Relaxed surfaces of Sr2F4BaBi (P4mm)

Miller indices refer to the conventional cell with roughly a = 4.2 Å, c = 10.4 Å. A slab's termination, or an adsorbate's site, needn't be the most stable one. Unless it was free, the lattice is the bulk crystal's, which may come from another functional.

A (101) slab (6 Ba, 6 Bi, 24 F and 12 Sr atoms), relaxed in r2SCAN with the first 18 atoms held:
48
Lattice="8.2804 0 0 0 11.1528 0 0 0 27.3331" pbc="T T F"
Bi 0 3.455 11.744
Bi 4.14 3.455 11.744
F 0 10.165 12.198
F 4.14 10.165 12.198
Ba 2.07 0.515 12.799
Ba 6.21 0.515 12.799
F 2.07 6.746 13.06
F 6.21 6.746 13.06
Sr 0 8.08 13.593
Sr 4.14 8.08 13.593
F 2.07 9.397 14.12
F 6.21 9.397 14.12
Sr 2.07 4.699 14.471
Sr 6.21 4.699 14.471
F 0 5.977 14.982
F 4.14 5.977 14.982
Bi 0 1.918 15.589
Bi 4.14 1.918 15.589
F 4.14 0.481 8.289
F 0 0.448 8.409
Bi 0 4.615 8.696
Ba 2.068 1.893 8.898
Ba 6.213 1.893 8.898
F 2.102 8.342 9.348
F 6.178 8.342 9.348
Sr 0 9.561 9.78
Sr 4.14 9.624 9.784
F 2.066 10.937 10.314
F 6.214 10.937 10.314
Sr 2.062 6.296 10.662
Sr 6.219 6.296 10.662
F 4.14 7.511 11.136
F 0 7.532 11.208
F 4.14 8.664 16.009
F 0 8.6 16.052
Ba 2.055 10.074 16.675
Ba 6.226 10.074 16.675
F 2.075 5.299 16.827
F 6.205 5.299 16.827
Sr 0 6.556 17.412
Sr 4.14 6.648 17.41
F 2.035 7.812 17.977
F 6.245 7.812 17.977
Sr 2.101 3.358 18.215
Sr 6.179 3.358 18.215
Bi 4.14 0.804 18.658
F 4.14 4.629 18.727
F 0 4.46 18.804

A (101) slab (3 Ba, 3 Bi, 12 F and 6 Sr atoms), relaxed in r2SCAN with the first 8 atoms held:
24
Lattice="4.1402 0 0 0 11.1528 0 0 0 26.7267" pbc="T T F"
Bi 0 3.455 11.744
F 0 10.165 12.198
Ba 2.07 0.515 12.799
F 2.07 6.746 13.06
Sr 0 8.08 13.593
F 2.07 9.397 14.12
Sr 2.07 4.699 14.471
F 0 5.977 14.982
F 0 0.245 8.213
Ba 2.07 1.697 8.689
Bi 0 4.495 8.8
F 2.07 8.353 9.351
Sr 0 9.544 9.778
F 2.07 10.922 10.342
Sr 2.07 6.327 10.651
F 0 7.551 11.233
Bi 0 1.809 15.838
F 0 8.644 16.083
Ba 2.07 10.094 16.639
F 2.07 5.298 16.861
Sr 0 6.573 17.417
F 2.07 7.835 18.013
Sr 2.07 3.279 18.107
F 0 4.451 18.754

A (102) slab (4 Ba, 4 Bi, 16 F and 8 Sr atoms), relaxed in r2SCAN with the first 16 atoms held:
32
Lattice="4.1402 0 0 0 13.2593 0 0 0 27.2837" pbc="T T F"
F 2.07 4.381 11.134
F 0 7.904 11.3
Sr 2.07 2.013 11.891
Sr 0 5.503 12.031
Bi 0 12.287 12.154
Ba 2.07 9.168 12.311
F 0 3.089 12.75
F 2.07 6.611 12.916
F 2.07 1.796 14.367
F 0 5.318 14.533
Sr 2.07 12.687 15.124
Sr 0 2.918 15.264
Bi 0 9.701 15.387
Ba 2.07 6.583 15.544
F 0 0.503 15.984
F 2.07 4.026 16.15
F 2.07 6.898 8.021
F 0 10.452 8.064
Sr 2.07 4.543 8.758
Sr 0 8.104 8.835
Bi 0 1.613 8.878
Ba 2.07 11.789 8.894
F 0 5.635 9.5
F 2.07 9.235 9.689
F 2.07 12.455 17.579
F 0 2.74 17.799
Sr 2.07 10.073 18.373
Sr 0 0.29 18.465
Bi 0 7.057 18.632
Ba 2.07 3.983 18.742
F 0 11.188 19.156
F 2.07 1.41 19.366

A (201) slab (6 Ba, 6 Bi, 24 F and 12 Sr atoms), relaxed in r2SCAN with the first 18 atoms held:
48
Lattice="4.1402 0 0 0 21.1214 0 0 0 27.9796" pbc="T T F"
F 2.07 7.936 11.96
F 0 18.496 11.96
Sr 0 9.344 12.241
F 0 0.174 12.519
F 2.07 10.735 12.519
Ba 2.07 1.762 12.837
Bi 0 14.615 13.295
Sr 2.07 6.18 13.72
F 0 7.53 13.99
F 2.07 18.091 13.99
Sr 0 19.499 14.271
F 0 10.329 14.549
F 2.07 20.89 14.549
Ba 2.07 11.917 14.867
Bi 0 3.648 15.325
Sr 2.07 16.335 15.75
F 2.07 7.124 16.02
F 0 17.685 16.02
F 2.07 8.345 7.918
Sr 0 9.799 8.197
F 2.07 11.092 8.25
F 0 0.967 8.425
Ba 2.07 2.419 8.76
Sr 2.07 6.831 9.816
F 0 8.139 9.952
F 2.07 19.067 10.023
Bi 0 15.179 10.17
Sr 0 20.293 10.242
F 0 10.864 10.338
F 2.07 0.641 10.48
Ba 2.07 12.487 10.577
Bi 0 4.357 10.969
Sr 2.07 17.256 11.684
Sr 0 8.566 16.359
F 2.07 9.938 16.627
F 0 20.349 16.598
Ba 2.07 0.765 16.968
Bi 0 13.73 17.529
Sr 2.07 5.612 17.844
F 2.07 17.246 18.001
F 0 6.872 18.063
Sr 0 18.649 18.345
Bi 0 3.102 18.432
F 0 9.761 18.643
F 2.07 19.885 18.695
Ba 2.07 11.123 18.903
Sr 2.07 15.534 19.597
F 0 16.75 20.036

A (100) slab (3 Ba, 3 Bi, 12 F and 6 Sr atoms), relaxed in r2SCAN with the first 12 atoms held:
24
Lattice="4.1402 0 0 0 10.3558 0 0 0 28.2206" pbc="T T F"
Sr 0 0.001 12.04
F 2.07 1.419 12.04
Bi 0 5.376 12.04
F 2.07 8.92 12.04
F 0 1.419 14.11
Ba 2.07 3.038 14.11
Sr 2.07 7.543 14.11
F 0 8.92 14.11
Sr 0 0.001 16.18
F 2.07 1.419 16.18
Bi 0 5.376 16.18
F 2.07 8.92 16.18
F 2.07 1.336 7.933
F 2.07 8.9 8.068
Sr 0 10.3 8.078
F 0 1.436 9.975
Ba 2.07 3.048 10.007
F 0 8.871 10.016
Sr 2.07 7.489 10.121
F 0 1.39 18.212
F 0 8.962 18.178
Ba 2.07 2.794 18.344
Sr 2.07 7.767 18.26
Bi 0 5.396 19.362
